Relaxed surfaces of BaSr4O5 (R-3m)

Miller indices refer to the conventional cell with roughly a = 3.7 Å, c = 45.3 Å. A slab's termination, or an adsorbate's site, needn't be the most stable one. Unless it was free, the lattice is the bulk crystal's, which may come from another functional.

A (1 0 -1 10) slab (4 Ba, 20 O and 16 Sr atoms), relaxed in r2SCAN:
40
Lattice="3.6974 0 0 0 18.5406 0 0 0 23.84" pbc="T T F"
Ba 1.849 5.568 7.802
O 0 7.611 8.001
Sr 1.849 9.466 8.017
Sr 1.849 1.81 8.075
O 0 3.622 8.067
O 0 11.29 8.135
Sr 1.849 13.107 8.108
Sr 1.849 16.728 8.112
O 0 0.001 8.152
O 0 14.912 8.179
O 1.849 5.488 10.489
O 1.849 9.493 10.495
Sr 0 0.034 10.633
O 1.849 1.855 10.57
Sr 0 3.7 10.571
Ba 0 7.467 10.565
Sr 0 11.278 10.615
O 1.849 13.098 10.627
O 1.849 16.747 10.611
Sr 0 14.917 10.666
O 0 0.057 13.229
Sr 1.849 1.887 13.174
O 0 3.706 13.213
Sr 1.849 5.527 13.225
Sr 1.849 16.771 13.207
O 0 7.312 13.345
Ba 1.849 9.337 13.275
Sr 1.849 13.104 13.269
O 0 14.95 13.27
O 0 11.317 13.351
Sr 0 0.077 15.728
O 1.849 1.892 15.661
Sr 0 3.698 15.732
O 1.849 5.515 15.705
O 1.849 16.804 15.688
Sr 0 7.338 15.823
O 1.849 9.194 15.839
O 1.849 13.183 15.773
Sr 0 14.995 15.765
Ba 0 11.236 16.038

A (10-17) slab (8 Ba, 40 O and 32 Sr atoms), relaxed in r2SCAN:
80
Lattice="7.3948 0 0 -1.8487 16.9013 0 0 0 27.2887" pbc="T T F"
Ba 0.001 0.633 7.479
O 1.645 2.248 8.156
O 5.751 2.248 8.156
Sr 3.698 3.779 8.443
Sr 0.001 4.021 8.576
O 1.883 5.689 8.927
O 5.513 5.688 8.927
Sr 0.001 7.447 9.181
Sr 3.698 7.391 9.168
O 1.842 9.199 9.529
O 5.553 9.199 9.53
Sr -0.002 10.967 9.736
Sr 3.699 10.951 9.732
O 5.546 16.346 9.848
O 1.848 12.744 10.034
O 5.547 12.731 10.06
Sr 0.015 14.514 10.231
Sr 3.682 14.508 10.231
Ba 1.893 1.325 10.566
Ba 5.502 1.323 10.565
O 1.85 16.21 10.606
O 3.697 3.365 10.9
O 0.001 3.42 11.038
Sr 1.862 5.153 11.348
Sr 5.534 5.153 11.348
O -0.001 7.002 11.638
O 3.699 6.991 11.698
Sr 1.846 8.776 11.97
Sr 5.549 8.775 11.969
O 0.007 10.585 12.224
O 3.69 10.59 12.209
Sr 1.849 12.383 12.508
Sr 5.546 12.378 12.513
O -0.031 14.201 12.723
O 3.728 14.199 12.726
Sr 1.848 15.995 13.068
Sr 5.546 15.99 13.138
O 1.806 0.841 13.345
O 5.588 0.842 13.345
Ba 0 2.841 13.633
Ba 3.698 2.821 13.655
O 1.891 4.82 13.943
O 5.504 4.82 13.944
Sr 0 6.569 14.221
Sr 3.698 6.574 14.151
O 1.88 8.362 14.566
O 5.516 8.364 14.563
Sr 0 10.18 14.781
Sr 3.698 10.185 14.776
O 1.841 11.978 15.064
O 5.554 11.973 15.08
Sr 0.003 13.788 15.319
Sr 3.694 13.788 15.319
O 5.544 15.572 15.591
O 1.85 15.561 15.651
Sr 1.835 0.509 15.941
Sr 5.558 0.509 15.941
O 3.696 2.242 16.251
O 0 2.297 16.388
Ba 1.805 4.337 16.723
Ba 5.59 4.339 16.724
O -0.001 6.354 16.683
Sr 1.834 8.05 17.058
Sr 5.561 8.055 17.058
O 3.696 9.832 17.229
O 0.001 9.819 17.254
O 3.697 6.218 17.441
Sr 1.85 11.596 17.552
Sr 5.544 11.612 17.557
O 0.006 13.365 17.759
O 3.691 13.364 17.759
Sr 1.848 15.116 18.107
Sr 5.546 15.172 18.121
O -0.034 16.875 18.361
O 3.731 16.875 18.362
Sr 3.697 1.641 18.713
Sr -0.001 1.883 18.846
O 2.052 3.414 19.133
O 5.342 3.414 19.133
Ba 3.697 5.029 19.81
